Relaxed surfaces of Si13Ta20 (C2/c)

Miller indices refer to the conventional cell with roughly a = 48.3 Å, b = 6.6 Å, c = 6.5 Å, beta = 92.5°. A slab's termination, or an adsorbate's site, needn't be the most stable one. Unless it was free, the lattice is the bulk crystal's, which may come from another functional.

A (31-2) slab (104 Si and 160 Ta atoms), relaxed in r2SCAN:
264
Lattice="14.6493 0 0 5.3955 24.4734 0 0 0 27.5935" pbc="T T F"
Si 8.685 14.811 7.362
Si 12.284 14.779 7.471
Si 13.024 20.889 7.977
Ta 10.457 16.542 8.104
Si 16.736 20.919 8.06
Si 4.772 17.682 8.193
Si 8.385 11.038 8.353
Ta 3.707 2.28 8.484
Si 1.14 2.498 8.523
Ta 10.442 13.063 8.539
Ta 7.153 16.599 8.466
Si 12.05 2.503 8.56
Si 4.77 12.34 8.633
Ta 4.661 14.996 8.566
Ta 16.857 17.174 8.584
Ta 14.822 22.643 8.644
Ta 7.142 13.311 8.797
Si 9.159 23.874 8.755
Ta 8.131 8.457 8.983
Ta 13.399 16.776 8.952
Ta 14.869 19.279 9.028
Si 5.585 8.565 9.055
Ta 9.071 21.124 9.13
Ta 11.541 22.701 9.08
Ta 6.569 23.217 9.142
Si 16.32 8.597 9.186
Ta 16.932 12.962 9.216
Si 15.38 15.16 9.19
Ta 13.886 4.272 9.258
Si 8.103 5.456 9.343
Ta 13.619 13.402 9.259
Si 12.404 11.158 9.423
Si 9.027 18.287 9.369
Ta 11.59 19.189 9.364
Ta 17.783 22.909 9.538
Ta 13.871 0.879 9.639
Ta 10.515 4.285 9.636
Ta 3.587 10.256 9.642
Ta 7.983 2.707 9.709
Ta 5.549 4.505 9.669
Si 11.629 15.006 9.741
Ta 6.543 19.1 9.652
Ta 17.889 19.363 9.933
Si 5.014 21.239 9.915
Ta 10.595 0.813 9.956
Ta 9.047 15.1 10.02
Si 13.416 24.355 9.976
Ta 5.558 0.858 10.149
Ta 2.185 4.417 10.099
Ta 10.129 10.234 10.13
Ta 3.598 6.937 10.211
Ta 14.93 10.738 10.236
Ta 12.422 8.621 10.295
Si 17.53 15.236 10.3
Si 16.025 21.18 10.306
Si 6.417 15.149 10.373
Ta 2.221 0.962 10.507
Ta 6.642 10.725 10.503
Si 8.881 12.363 10.472
Ta 14.961 6.869 10.561
Ta 13.447 21.207 10.621
Si 12.39 5.857 10.66
Ta 9.927 6.879 10.73
Ta 4.68 17.027 10.809
Si 3.993 2.8 10.871
Si 15.035 2.772 10.891
Si 10.873 21.186 10.907
Si 7.242 21.322 10.874
Ta 6.572 6.993 11.056
Si 13.474 18.293 11.073
Ta 12.448 2.849 11.214
Ta 11.008 17.135 11.199
Ta 15.91 17.094 11.196
Ta 4.624 13.272 11.277
Si 4.834 8.844 11.364
Si 8.337 8.887 11.435
Si 17.055 11.603 11.38
Ta 13.513 15.372 11.418
Ta 9.08 23.111 11.356
Si 9.852 2.802 11.49
Si 6.273 2.916 11.585
Si 13.641 12.629 11.685
Ta 11.02 13.337 11.732
Ta 15.867 13.803 11.694
Ta 7.57 17.181 11.666
Si 17.853 24.382 11.676
Ta 2.229 8.905 11.801
Ta 9.034 19.611 11.784
Ta 5.645 23.188 11.777
Ta 15.367 23.237 11.809
Ta 8.073 4.723 11.959
Si 14.319 8.949 12.011
Ta 17.885 21.467 12.036
Si 2.195 5.974 12.238
Si 10.61 8.874 12.195
Ta 7.677 13.792 12.155
Ta 5.644 19.739 12.271
Ta 15.416 19.691 12.317
Ta 11.968 23.252 12.252
Ta 8.038 1.206 12.381
Ta 4.642 4.816 12.401
Ta 14.371 4.822 12.432
Ta 12.381 10.644 12.444
Si 9.455 15.551 12.491
Si 17.845 18.522 12.492
Si 5.715 15.446 12.616
Ta 2.196 3.067 12.688
Ta 11.962 19.72 12.772
Ta 4.643 1.303 12.918
Ta 14.411 1.306 12.915
Ta 10.953 4.846 12.87
Ta 9.017 11.119 12.917
Si 6.389 11.839 12.917
Ta 17.833 15.564 12.911
Ta 12.48 7.257 12.98
Ta 4.186 10.723 12.995
Si 2.19 0.108 13.091
Si 10.141 21.576 13.149
Si 13.78 21.582 13.11
Ta 6.579 9.137 13.249
Si 11.724 15.555 13.248
Si 15.258 15.655 13.316
Ta 10.96 1.346 13.351
Ta 15.37 11.24 13.443
Si 2.989 12.896 13.407
Ta 9.001 7.347 13.524
Ta 4.136 7.394 13.486
Ta 7.592 21.641 13.468
Si 12.76 3.183 13.734
Si 6.574 6.183 13.69
Ta 13.449 17.46 13.651
Si 9.129 3.172 13.759
Si 5.048 21.717 13.834
Ta 15.377 7.429 13.943
Si 7.603 18.706 13.904
Si 16.066 21.706 13.86
Ta 6.585 3.248 14.125
Ta 5.176 17.542 14.07
Ta 10.041 17.495 14.108
Si 11.188 11.993 14.187
Ta 13.457 13.649 14.15
Ta 17.866 23.543 14.242
Si 13.568 9.234 14.278
Si 2.453 9.334 14.346
Ta 7.598 15.752 14.344
Si 4.036 3.313 14.445
Si 6.591 0.307 14.503
Si 15.047 3.307 14.483
Ta 9.991 14.166 14.599
Ta 16.346 17.632 14.614
Ta 10.993 9.325 14.682
Si 7.788 13.05 14.677
Ta 5.16 13.77 14.677
Ta 17.873 20.043 14.724
Ta 9.534 23.586 14.675
Ta 14.415 23.583 14.678
Ta 2.215 5.169 14.822
Ta 11.981 21.822 14.906
Si 8.462 9.443 14.978
Si 10.981 6.367 15.101
Si 4.722 9.338 15.102
Ta 16.445 14.245 15.15
Ta 9.535 20.073 15.192
Ta 14.455 20.067 15.161
Ta 6.138 23.683 15.213
Ta 2.209 1.637 15.342
Ta 8.533 5.15 15.323
Ta 13.41 5.198 15.276
Ta 6.5 11.097 15.438
Si 3.567 16.015 15.398
Si 11.982 18.915 15.355
Ta 10.941 3.422 15.558
Si 14.507 15.94 15.582
Ta 6.104 20.166 15.634
Ta 8.532 1.701 15.817
Ta 13.459 1.652 15.784
Ta 5.143 5.278 15.809
Ta 11.948 15.984 15.792
Si 10.974 0.507 15.917
Ta 6.607 7.708 15.928
Ta 12.959 11.086 15.9
Ta 3.157 11.552 15.861
Si 15.185 12.26 15.909
Si 7.904 21.973 16.008
Si 18.975 22.087 16.104
Ta 5.097 1.778 16.237
Ta 15.313 9.517 16.175
Si 11.771 13.286 16.214
Si 5.84 16.002 16.158
Si 9.343 16.045 16.23
Ta 9.553 11.617 16.317
Ta 3.169 7.754 16.395
Ta 12.916 7.795 16.398
Ta 16.378 22.04 16.38
Si 15.352 6.596 16.52
Ta 7.605 17.896 16.537
Si 6.935 3.567 16.72
Si 3.304 3.703 16.686
Si 10.184 22.089 16.723
Si 13.791 22.117 16.703
Ta 9.497 7.862 16.784
Ta 4.25 18.01 16.863
Si 16.436 19.032 16.934
Ta 15.379 3.682 16.973
Ta 13.865 18.02 17.033
Si 5.296 12.526 17.122
Ta 7.535 14.164 17.091
Ta 11.956 23.927 17.087
Si 7.76 9.74 17.22
Si 12.801 3.709 17.288
Si 11.296 9.653 17.294
Ta 16.404 16.268 17.298
Ta 13.896 14.151 17.357
Ta 10.579 17.952 17.382
Ta 8.619 24.031 17.445
Ta 4.048 14.655 17.463
Ta 11.992 20.472 17.494
Si 0.761 0.534 17.618
Ta 5.13 9.789 17.573
Ta 18.231 24.076 17.638
Si 9.163 3.65 17.679
Ta 10.938 5.526 17.661
Ta 7.634 5.789 17.942
Si 2.548 9.883 17.852
Ta 8.628 20.384 17.924
Ta 6.194 22.182 17.885
Ta 10.589 14.632 17.951
Ta 18.312 20.604 17.957
Ta 14.955 24.01 17.955
Ta 11.044 1.98 18.056
Ta 2.586 5.7 18.229
Si 5.15 6.602 18.225
Si 16.422 13.731 18.171
Ta 15.207 11.487 18.334
Si 6.074 19.433 18.251
Ta 14.94 20.617 18.336
Si 13.447 9.729 18.403
Ta 11.894 11.927 18.378
Si 12.506 16.292 18.408
Ta 7.608 1.672 18.452
Ta 2.636 2.188 18.514
Ta 5.106 3.765 18.463
Si 8.592 16.324 18.539
Ta 13.958 5.61 18.566
Ta 15.427 8.113 18.641
Ta 6.046 16.432 18.61
Si 5.018 1.015 18.838
Ta 7.035 11.578 18.797
Ta 14.004 2.246 18.95
Ta 11.97 7.715 19.01
Ta 9.515 9.893 19.027
Si 9.407 12.549 18.96
Si 16.776 22.386 19.033
Ta 7.024 8.29 19.127
Ta 3.735 11.826 19.054
Si 13.037 22.391 19.071
Ta 10.469 22.609 19.109
Si 5.792 13.851 19.241
Si 9.405 7.207 19.401
Si 12.09 3.97 19.533
Ta 3.72 8.347 19.49
Si 1.153 4 19.617
Si 16.542 10.11 20.123
Si 5.491 10.078 20.231

A (312) slab (104 Si and 160 Ta atoms), relaxed in r2SCAN:
264
Lattice="14.6493 0 0 -6.2997 24.7965 0 0 0 26.4507" pbc="T T F"
Si 2.678 12.453 7.431
Si 1.674 6.014 7.528
Si -0.188 24.619 7.674
Si 3.515 24.559 7.75
Si 8.433 8.744 7.792
Si 4.241 18.5 7.843
Si 7.978 18.484 7.816
Ta -4.102 18.732 7.789
Si -2.346 12.382 7.939
Ta 0.252 12.793 7.865
Si 8.673 12.537 8.019
Si 12.494 3.014 8.118
Ta 3.461 4.081 8.153
Si -4.055 21.57 8.242
Ta 1.6 22.819 8.216
Si 4.808 9.653 8.406
Ta 6.067 16.686 8.415
Ta 9.957 3.639 8.531
Ta 0.267 4.061 8.506
Ta 10.384 10.497 8.512
Si 0.277 15.527 8.472
Ta 3.511 7.491 8.607
Ta -1.675 22.725 8.644
Ta 12.421 5.646 8.662
Si 12.336 8.33 8.74
Ta 8.006 22.219 8.675
Ta -2.281 16.447 8.816
Ta 2.703 16.671 8.828
Ta -4.155 24.267 8.806
Ta 7.957 1.364 8.866
Ta 6.457 3.692 8.925
Ta 7.131 10.655 8.865
Ta 10.061 7.277 9.044
Ta 2.218 10.292 9.008
Ta 0.181 18.238 8.991
Ta 6.06 20.046 9.028
Ta 4.582 12.241 9.071
Ta 4.569 22.483 9.086
Ta 4.674 1.425 9.164
Si 2.088 2.242 9.225
Ta 10.485 14.002 9.228
Ta 0.243 7.718 9.289
Ta -1.042 10.513 9.276
Ta 9.031 16.487 9.272
Ta 2.774 20.091 9.349
Si 8.224 5.505 9.442
Si 0.205 21.028 9.45
Ta 14.261 1.488 9.474
Si 4.903 5.608 9.535
Ta 7.171 14.024 9.533
Ta -2.257 20.04 9.548
Ta 2.172 13.979 9.632
Si 6.431 24.136 9.576
Ta 10.947 1.235 9.701
Ta 6.574 7.781 9.673
Si 4.608 15.02 9.745
Ta 9.049 19.903 9.89
Si 2.809 24.156 9.974
Ta 2.21 5.489 10.133
Si 8.872 9.177 10.138
Ta -1.278 13.88 10.058
Si -3.823 18.056 10.14
Si 11.621 11.912 10.244
Si 0.618 12.082 10.249
Si 7.218 18.067 10.151
Ta 0.229 24.106 10.291
Si 10.507 5.245 10.441
Si -0.369 5.469 10.432
Ta 4.634 17.982 10.472
Si -5.982 23.978 10.533
Si 2.394 8.163 10.647
Ta 9.036 11.923 10.622
Si -2.346 24.115 10.572
Ta 12.431 3.482 10.748
Si -1.542 17.888 10.838
Si 2.042 18.01 10.768
Si 6.376 11.915 10.897
Ta -4.139 22.161 10.891
Si 6.519 2.18 10.977
Si 2.923 11.816 10.983
Ta 4.042 3.388 11.132
Ta 0.258 16.076 11.105
Si 4.638 20.873 11.124
Ta 8.958 3.357 11.162
Ta 4.668 9.678 11.17
Ta 12.299 6.827 11.344
Si -1.06 8.945 11.323
Si 9.024 14.783 11.303
Ta 2.15 22.004 11.338
Ta 7.078 22.056 11.303
Ta 6.558 5.097 11.502
Ta -3.171 15.935 11.533
Ta 2.11 0.822 11.572
Ta 0.701 3.26 11.599
Ta 10.991 9.618 11.624
Ta 6.555 15.925 11.555
Ta 4.668 23.753 11.673
Ta 4.177 6.685 11.841
Ta 1.183 10.011 11.751
Ta 0.226 19.535 11.752
Ta -1.247 21.957 11.78
Ta 8.953 7.046 11.908
Ta 9.03 17.662 11.931
Ta 13.367 0.661 12.027
Ta -1.208 11.581 12.031
Ta 4.621 13.468 11.966
Ta 3.141 15.871 12
Ta 8.503 0.713 12.084
Ta 7.594 9.922 12.143
Si 10.938 1.861 12.314
Si 6.368 7.757 12.25
Ta -3.17 19.397 12.281
Ta 6.592 19.391 12.27
Ta 0.691 7.033 12.443
Ta 11.013 13.283 12.409
Ta 5.037 0.639 12.54
Ta 1.229 13.334 12.45
Si 9.02 20.575 12.524
Si -1.11 4.854 12.588
Si 2.422 4.929 12.627
Si -1.206 14.48 12.72
Ta 3.148 19.326 12.712
Si 0.566 23.567 12.748
Si -3.076 23.561 12.782
Ta 10.94 4.788 12.95
Ta 7.514 13.205 12.888
Si 3.009 8.575 13.014
Si 1.321 17.48 13.003
Si 4.945 17.468 12.967
Si 9.407 11.406 13.119
Ta -5.626 23.472 13.099
Si 5.673 11.302 13.151
Si 4.689 4.653 13.332
Si 8.423 4.757 13.299
Si 11.088 7.484 13.437
Ta -1.227 17.383 13.351
Si 6.476 23.375 13.448
Ta 3.156 11.271 13.501
Si 2.852 23.388 13.483
Ta 6.582 2.855 13.563
Si 0.653 1.579 13.731
Si -3.777 17.294 13.668
Si 7.23 17.288 13.703
Ta 4.649 21.53 13.739
Si 11.675 11.13 13.824
Si 0.556 11.205 13.863
Ta 9.059 15.42 13.911
Si -1.223 20.281 13.927
Ta 12.868 2.725 14
Ta 3.083 2.776 14.042
Ta -1.244 9.026 14.008
Si 3.158 14.198 14.136
Si 7.728 8.302 14.2
Ta -3.683 21.459 14.17
Ta 1.204 21.465 14.18
Ta 6.502 6.137 14.308
Ta 0.655 4.478 14.42
Ta 5.593 15.346 14.367
Ta 0.729 15.398 14.423
Ta 10.955 0.188 14.451
Ta 9.475 2.591 14.485
Ta 5.143 9.013 14.543
Ta -1.233 23.194 14.52
Ta 9.919 9.374 14.61
Ta 12.913 6.048 14.7
Ta 9.043 18.898 14.67
Ta 7.57 21.32 14.699
Ta 3.105 6.441 14.826
Ta 3.129 17.103 14.777
Ta 2.618 0.124 14.918
Ta 7.541 0.134 14.896
Ta 7.538 10.962 14.949
Ta -1.254 12.799 14.852
Ta -2.663 15.237 14.879
Si 5.072 1.276 15.147
Si 0.507 7.114 15.128
Ta 1.797 9.232 15.106
Ta 0.719 18.799 15.148
Ta 5.647 18.851 15.113
Ta 9.428 6.381 15.281
Ta 5.138 12.702 15.288
Ta 10.054 12.671 15.319
Si 3.159 19.983 15.326
Ta 7.538 24.779 15.346
Si 11.173 4.243 15.467
Si 7.577 13.879 15.473
Si 7.72 4.144 15.554
Ta -2.714 18.694 15.56
Si -5.31 22.968 15.612
Ta 1.666 12.577 15.703
Si 5.754 22.846 15.683
Ta 5.06 4.136 15.828
Si 11.702 7.896 15.804
Si 10.142 16.74 15.879
Si -0.871 16.877 15.918
Si -0.184 10.59 16.019
Si 3.589 10.814 16.01
Ta 3.163 22.873 15.978
Si 13.478 3.977 16.202
Si 2.475 4.147 16.207
Ta 7.567 16.75 16.159
Si 5.224 6.882 16.312
Ta 11.886 10.57 16.317
Si -3.03 22.799 16.311
Si 0.579 22.788 16.3
Ta 0.725 2.179 16.393
Si 4.988 16.7 16.477
Ta -1.253 20.953 16.561
Si 9.488 1.039 16.706
Ta 3.149 14.824 16.749
Ta 11.924 2.08 16.818
Ta 7.522 8.278 16.778
Ta 6.925 2.035 16.917
Si 9.193 10.451 16.916
Si 1.365 16.72 16.875
Ta -4.596 20.816 16.903
Si 5.872 10.554 17.009
Ta -0.165 14.571 16.977
Si 7.592 19.827 17.001
Ta 5.023 20.765 17.101
Ta 3.611 2.057 17.223
Ta 0.489 5.546 17.175
Ta -0.796 8.341 17.161
Si -2.642 13.817 17.226
Ta -1.234 24.369 17.178
Ta 9.423 14.634 17.287
Ta 9.514 3.818 17.38
Ta 11.878 5.767 17.443
Ta 4.035 8.782 17.407
Ta 3.227 18.372 17.365
Ta 1.736 20.809 17.422
Ta 7.639 12.367 17.525
Ta 7.615 22.617 17.46
Ta 6.966 5.404 17.586
Ta 6.139 14.695 17.585
Ta -2.698 16.588 17.644
Ta 5.093 24.185 17.623
Ta -4.571 24.409 17.635
Si 1.761 7.729 17.71
Ta 10.585 8.568 17.844
Ta 1.675 10.413 17.789
Ta 9.472 18.13 17.807
Ta -0.21 18.637 17.776
Ta 3.712 5.562 17.938
Ta -0.82 11.998 17.945
Ta 4.139 12.42 17.919
Si 13.82 0.532 17.979
Si 9.289 6.406 18.045
Ta 1.729 24.17 18.036
Ta 6.197 18.036 18.235
Si -2.798 19.286 18.208
Ta 10.636 11.978 18.298
Si 1.602 13.045 18.333
Si 5.423 3.522 18.432
Si 1.793 3.677 18.511
Ta -0.805 3.266 18.585
Si -0.181 22.371 18.635
Si 3.555 22.355 18.607
Si 5.663 7.315 18.659
Si 4.281 16.297 18.701
Ta -2.751 22.124 18.662
Si 7.984 16.236 18.776
Si -2.227 10.045 18.922
Si 11.418 3.607 19.02

A (710) slab (78 Si and 120 Ta atoms), relaxed in r2SCAN with the first 81 atoms held:
198
Lattice="6.5333 0 0 -1.0138 33.3669 0 0 0 29.1066" pbc="T T F"
Ta 2.712 7.241 11.834
Ta 3.823 12.076 11.774
Ta 2.71 4.029 11.892
Si 4.9 5.636 11.864
Ta 2.808 32.567 11.954
Si 4.053 1.816 12.137
Ta 1.634 10.038 12.21
Ta -0.557 21.1 12.303
Si 5.741 18.275 12.357
Ta 0.559 16.027 12.504
Ta 5.979 8.006 12.642
Ta 0.557 12.837 12.577
Si 4.895 14.451 12.559
Si 0.634 23.637 12.568
Si 1.46 27.378 12.591
Si 5.747 10.624 12.825
Ta 1.693 30.061 12.755
Ta 1.65 18.833 12.89
Ta 2.81 25.078 13.05
Ta 2.709 21.814 13.057
Ta 3.869 28.059 13.217
Si 0.786 2.901 13.282
Ta 3.826 16.83 13.352
Ta 5.976 0.688 13.53
Ta 0.554 5.519 13.466
Si 4.059 19.514 13.516
Si 4.886 23.254 13.539
Si 0.625 32.44 13.548
Ta 4.96 30.865 13.604
Ta -0.457 25.792 13.804
Si -0.222 28.616 13.75
Ta 4.9 3.487 13.897
Si 2.48 11.708 13.97
Si 1.633 7.889 14.243
Ta 3.823 9.496 14.215
Ta 2.712 14.324 14.153
Ta 2.71 1.449 14.333
Ta 3.821 6.284 14.273
Si 2.481 4.07 14.517
Ta 4.9 12.291 14.589
Si 0.792 20.517 14.575
Si 1.628 16.689 14.922
Ta -0.552 18.309 14.923
Ta 0.556 10.259 15.021
Ta 5.978 15.091 14.962
Ta 0.528 23.068 14.983
Si 3.045 29.793 14.993
Si 0.786 12.878 15.204
Ta 1.725 27.647 15.161
Ta 2.805 32.353 15.165
Ta 4.917 21.105 15.289
Si 3.9 26.195 15.269
Si 1.619 25.205 15.598
Ta 0.603 30.295 15.578
Si 5.748 5.155 15.663
Ta 2.715 19.047 15.702
Ta 3.794 23.753 15.706
Ta 5.977 7.774 15.846
Si 4.905 1.344 15.945
Ta 0.555 2.942 15.904
Si 2.474 21.607 15.874
Ta 4.992 28.332 15.884
Ta -0.462 33.091 15.944
Ta 1.633 5.742 16.278
Si 4.727 30.883 16.292
Si 4.052 13.964 16.35
Ta 3.823 16.584 16.534
Si 4.9 10.144 16.624
Ta 2.712 11.75 16.594
Ta 3.822 3.709 16.714
Ta 2.71 8.537 16.652
Si 4.053 6.325 16.897
Ta 1.634 14.546 16.969
Si 5.741 22.784 17.116
Ta -0.557 25.608 17.062
Ta 0.557 17.345 17.337
Si 4.895 18.96 17.319
Ta 0.559 20.535 17.263
Si 0.634 28.146 17.328
Ta 5.979 12.514 17.401
Si 1.46 31.886 17.351
Si 5.798 13.815 7.326
Si 0.792 18.848 7.58
Ta 1.495 5.317 7.665
Si 1.511 22.762 7.67
Si 5.619 6.11 7.888
Ta 0.494 11.595 7.939
Ta -0.437 16.506 7.889
Ta 0.389 8.401 7.986
Si 4.874 9.993 7.965
Ta 1.623 14.258 8.193
Ta 5.853 3.558 8.302
Ta 1.784 25.524 8.27
Si -0.248 31.756 8.333
Si 4.043 14.989 8.41
Si 4.891 18.85 8.41
Ta 2.638 20.507 8.549
Ta 3.825 23.38 8.547
Ta 3.859 12.367 8.644
Ta 2.708 17.237 8.563
Si -0.245 23.987 8.645
Si 0.657 27.879 8.813
Ta 0.518 1.073 8.906
Si 2.492 7.261 8.905
Ta 5.043 26.269 8.98
Ta 4.988 29.583 8.966
Ta -0.406 21.236 9.164
Ta 3.93 32.244 9.218
Ta 2.635 9.869 9.435
Si 1.52 32.937 9.449
Si 1.659 3.387 9.465
Ta 3.786 5.074 9.501
Ta 3.844 1.855 9.553
Ta 4.874 7.841 9.749
Ta 1.651 30.327 9.687
Si 0.848 15.95 9.912
Ta 5.954 13.81 10.1
Ta 0.552 5.755 10.223
Si 1.651 12.257 10.176
Ta 0.486 18.557 10.192
Ta 6.026 10.653 10.276
Si 3.106 25.226 10.307
Ta 1.691 23.1 10.389
Ta 2.846 27.861 10.386
Si 0.787 8.335 10.467
Ta 4.925 16.564 10.493
Si 3.899 21.663 10.507
Ta 0.613 25.765 10.771
Si 5.711 0.616 10.928
Ta 2.79 14.556 10.882
Ta 3.849 19.223 10.893
Si 1.619 20.658 10.922
Ta 5.977 3.283 11.113
Si 2.477 17.114 11.149
Ta 5.055 23.78 11.081
Ta -0.423 31.801 11.122
Ta -0.469 28.616 11.202
Si 3.885 30.239 11.207
Ta 1.633 1.196 11.506
Si 4.053 9.453 11.574
Si 4.746 26.364 11.558
Ta 2.765 1.21 17.564
Si 5.747 15.137 17.602
Ta 1.645 23.37 17.678
Ta 2.841 29.568 17.818
Ta 2.619 26.324 17.88
Si 0.762 7.412 18.018
Ta 3.881 32.589 18.047
Ta 3.836 21.294 18.059
Si 4.108 24.049 18.234
Si 1.67 3.563 18.284
Ta 6.003 5.157 18.255
Ta 0.479 10.023 18.274
Si 4.913 27.791 18.345
Ta 5.971 2.015 18.362
Ta -0.448 30.312 18.524
Si -0.203 33.173 18.492
Ta 4.879 8.004 18.705
Si 2.49 16.258 18.711
Ta 3.781 13.927 18.901
Si 1.608 12.34 18.992
Ta 2.719 18.85 19.026
Ta 2.683 5.963 19.097
Ta 3.828 10.782 19.057
Si 2.411 8.623 19.209
Ta 4.936 16.753 19.426
Ta 5.934 19.527 19.631
Ta -0.585 22.687 19.65
Ta 0.634 14.737 19.73
Si 1.604 21.181 19.685
Si 0.72 24.946 19.738
Ta 0.64 27.528 19.75
Ta 3.907 3.507 19.795
Ta 4.856 25.727 19.932
Ta 1.665 32.266 19.902
Si 4.111 0.969 20.045
Si 3.81 30.742 20.141
Ta 1.648 1.584 20.247
Si 0.815 17.386 20.196
Ta 2.778 23.451 20.221
Ta 3.513 28.2 20.335
Si 1.39 29.837 20.419
Ta 0.599 4.259 20.531
Ta 5.923 12.233 20.505
Ta 0.536 7.462 20.557
Ta 5.154 32.862 20.6
Si 4.918 5.888 20.657
Si 5.725 9.635 20.765
Ta 3.97 21.003 20.838
Si 2.504 25.977 20.902
Ta 1.626 10.319 20.953
Si 5.836 2.112 21.174
Ta 3.653 8.129 21.239
Ta 2.77 13.023 21.234
Si 4.949 14.597 21.213
Ta 2.91 16.121 21.181
Si 4.119 18.45 21.296
Si 3.978 10.803 21.828
